Relaxed structures from a DFT study of interstitial H at the coherent twin boundary on (111) in ZnTe (F-43m)

They can include metastable forms and reference structures, such as a clean host or a free molecule. Learned potentials proposed many of the starting structures, and made any amorphous part.

A guest at one site (HTe120Zn120, charge +1), relaxed in r2SCAN:
241
Lattice="12.9704 -7.4884 0 0 14.9769 0 0 0 35.3345" pbc="T T T"
Te 10.806 -3.74 2.619
Te 0.001 0.002 2.619
Te 4.324 0.001 2.622
Te 8.648 0.002 2.619
Te 12.967 0.004 2.619
Te 2.162 3.746 2.622
Te 6.487 3.746 2.622
Te 10.813 3.748 2.619
Te 4.324 7.49 2.619
Te 8.652 7.492 2.619
Te 2.163 11.23 2.619
Te 6.486 11.23 2.619
Zn 8.648 -4.991 3.496
Zn 12.966 -4.99 3.483
Zn 6.488 -1.251 3.483
Zn 10.808 -1.246 3.494
Zn 4.325 2.498 3.485
Zn 8.653 2.499 3.483
Zn 2.159 6.246 3.483
Zn 6.49 6.246 3.483
Zn 10.811 6.243 3.494
Zn 0.001 9.986 3.496
Zn 4.325 9.985 3.494
Zn 2.161 13.725 3.483
Te 12.959 -4.985 6.138
Te 6.488 -1.261 6.138
Te 10.805 -1.244 6.15
Te 8.661 2.504 6.138
Te 10.814 6.245 6.15
Te 2.151 6.25 6.138
Te 6.498 6.25 6.138
Te 4.325 9.981 6.15
Te 2.162 13.716 6.138
Te 8.648 -4.991 6.152
Te 4.325 2.498 6.157
Te 0.001 9.986 6.152
Zn 10.806 -6.239 7.034
Zn 8.651 -2.497 7.034
Zn 12.967 -2.492 7.021
Zn 2.136 1.234 6.982
Zn 6.514 1.234 6.982
Zn 10.814 1.249 7.034
Zn 4.325 5.025 6.981
Zn 8.653 4.997 7.021
Zn 2.162 8.742 7.034
Zn 6.488 8.742 7.034
Zn -0.001 12.479 7.034
Zn 4.325 12.477 7.021
Te 10.809 -6.236 9.7
Te 8.646 -2.497 9.7
Te 12.954 -2.485 9.689
Te 2.1 1.213 9.668
Te 6.549 1.213 9.668
Te 10.81 1.252 9.7
Te 8.665 5.004 9.688
Te 4.324 5.066 9.668
Te 2.16 8.737 9.7
Te 6.489 8.737 9.7
Te 0.003 12.48 9.7
Te 4.325 12.462 9.689
Zn 4.324 2.497 9.894
Zn 8.648 -4.991 10.594
Zn 12.942 -4.956 10.593
Zn 6.471 -1.29 10.593
Zn 10.795 -1.238 10.597
Zn 8.677 2.533 10.593
Zn 2.118 6.25 10.593
Zn 6.531 6.25 10.593
Zn 10.824 6.25 10.597
Zn 0.001 9.986 10.594
Zn 4.324 9.969 10.597
Zn 2.178 13.687 10.593
H 4.325 2.5 11.935
Te 8.648 -4.99 13.239
Te 12.957 -4.996 13.238
Te 6.499 -1.256 13.238
Te 10.809 -1.245 13.24
Te 8.663 2.492 13.238
Te 10.811 6.243 13.24
Te 2.161 6.258 13.238
Te 6.489 6.258 13.238
Te 0.001 9.987 13.239
Te 4.325 9.985 13.24
Te 2.151 13.721 13.238
Te 4.325 2.498 13.618
Zn 10.796 -3.736 14.138
Zn 8.656 -0.002 14.146
Zn 12.959 0.011 14.138
Zn 10.823 3.752 14.138
Zn 4.325 7.499 14.146
Zn 8.66 7.499 14.138
Zn 12.964 7.486 14.146
Zn 2.161 11.22 14.138
Zn 6.488 11.22 14.138
Zn 4.325 -0.154 14.206
Zn 2.028 3.824 14.206
Zn 6.621 3.824 14.207
Te 12.968 -7.488 16.78
Te 6.487 -3.744 16.777
Te 10.808 -3.742 16.777
Te 4.325 -0.014 16.824
Te 8.652 0 16.78
Te 10.812 3.747 16.777
Te 2.149 3.755 16.825
Te 6.5 3.755 16.825
Te 0 7.493 16.777
Te 4.325 7.495 16.78
Te 8.65 7.492 16.777
Te 2.162 11.233 16.777
Zn 10.808 -6.235 17.672
Zn 8.647 -2.498 17.672
Zn 12.945 -2.478 17.693
Zn 2.147 1.241 17.686
Zn 6.502 1.241 17.686
Zn 10.812 1.253 17.672
Zn 4.325 5.013 17.686
Zn 8.675 5.01 17.693
Zn 2.159 8.739 17.672
Zn 6.49 8.739 17.672
Zn 0.003 12.479 17.672
Zn 4.325 12.452 17.692
Te 10.81 -6.237 20.309
Te 8.647 -2.494 20.309
Te 12.966 -2.491 20.323
Te 2.161 1.249 20.319
Te 6.488 1.249 20.319
Te 10.81 1.251 20.309
Te 4.325 4.996 20.319
Te 8.654 4.998 20.323
Te 2.162 8.738 20.309
Te 6.487 8.738 20.309
Te 0.002 12.483 20.309
Te 4.325 12.476 20.323
Zn 8.648 -4.99 21.197
Zn 12.967 -4.99 21.201
Zn 6.488 -1.25 21.201
Zn 10.803 -1.242 21.203
Zn 4.325 2.498 21.2
Zn 8.652 2.499 21.201
Zn 2.16 6.246 21.201
Zn 6.489 6.246 21.201
Zn 10.817 6.247 21.203
Zn 0.001 9.987 21.197
Zn 4.325 9.979 21.203
Zn 2.161 13.727 21.201
Te 8.648 -4.99 23.835
Te 2.162 -1.247 23.838
Te 6.487 -1.247 23.838
Te 10.807 -1.245 23.84
Te 0 2.498 23.838
Te 4.324 2.498 23.838
Te 8.649 2.498 23.838
Te 2.162 6.243 23.839
Te 6.487 6.243 23.839
Te 10.812 6.244 23.84
Te 0.001 9.987 23.835
Te 4.324 9.984 23.839
Zn 6.486 -3.743 24.725
Zn 10.808 -3.742 24.725
Zn 0.002 0.003 24.729
Zn 4.324 0.001 24.725
Zn 8.647 0.003 24.728
Zn 2.162 3.747 24.725
Zn 6.487 3.747 24.725
Zn 10.811 3.747 24.725
Zn 0 7.491 24.725
Zn 4.324 7.489 24.728
Zn 8.649 7.491 24.725
Zn 2.162 11.234 24.725
Te 6.486 -3.742 27.377
Te 10.81 -3.742 27.377
Te 0.002 0.002 27.379
Te 4.325 0.002 27.376
Te 8.648 0.002 27.379
Te 2.163 3.746 27.376
Te 6.486 3.746 27.376
Te 10.81 3.746 27.377
Te 0.001 7.491 27.377
Te 4.325 7.49 27.379
Te 8.648 7.491 27.377
Te 2.163 11.234 27.377
Zn 8.648 -4.99 28.26
Zn 2.164 -1.246 28.261
Zn 6.486 -1.246 28.261
Zn 10.81 -1.246 28.261
Zn 0.001 2.499 28.261
Zn 4.325 2.498 28.26
Zn 8.648 2.499 28.261
Zn 2.162 6.242 28.261
Zn 6.487 6.242 28.261
Zn 10.81 6.242 28.261
Zn 0.001 9.987 28.26
Zn 4.325 9.987 28.261
Te 8.648 -4.99 30.904
Te 2.163 -1.246 30.904
Te 6.486 -1.246 30.904
Te 10.81 -1.246 30.904
Te 0.001 2.498 30.904
Te 4.324 2.498 30.904
Te 8.648 2.498 30.904
Te 2.162 6.242 30.904
Te 6.486 6.242 30.904
Te 10.809 6.242 30.904
Te 0.001 9.986 30.904
Te 4.324 9.987 30.904
Zn 10.81 -6.238 31.779
Zn 4.325 -2.494 31.781
Zn 8.648 -2.494 31.779
Zn 2.163 1.25 31.779
Zn 6.486 1.25 31.779
Zn 10.81 1.25 31.779
Zn 0.001 4.994 31.781
Zn 4.324 4.994 31.779
Zn 8.648 4.994 31.781
Zn 2.163 8.738 31.779
Zn 6.486 8.738 31.779
Zn 0.001 12.483 31.779
Te 10.81 -6.238 34.428
Te 4.324 -2.494 34.43
Te 8.647 -2.494 34.428
Te 2.163 1.25 34.429
Te 6.486 1.25 34.429
Te 10.809 1.251 34.428
Te 0.001 4.994 34.431
Te 4.324 4.994 34.429
Te 8.648 4.994 34.43
Te 2.162 8.737 34.428
Te 6.487 8.737 34.428
Te 0.002 12.482 34.428
Zn 6.486 -3.744 35.301
Zn 10.808 -3.742 35.301
Zn 0.001 0.002 35.3
Zn 4.324 0.003 35.302
Zn 8.648 0.001 35.3
Zn 2.163 3.746 35.302
Zn 6.486 3.745 35.302
Zn 10.811 3.747 35.301
Zn 0 7.491 35.301
Zn 4.324 7.49 35.3
Zn 8.649 7.491 35.301
Zn 2.163 11.233 35.301
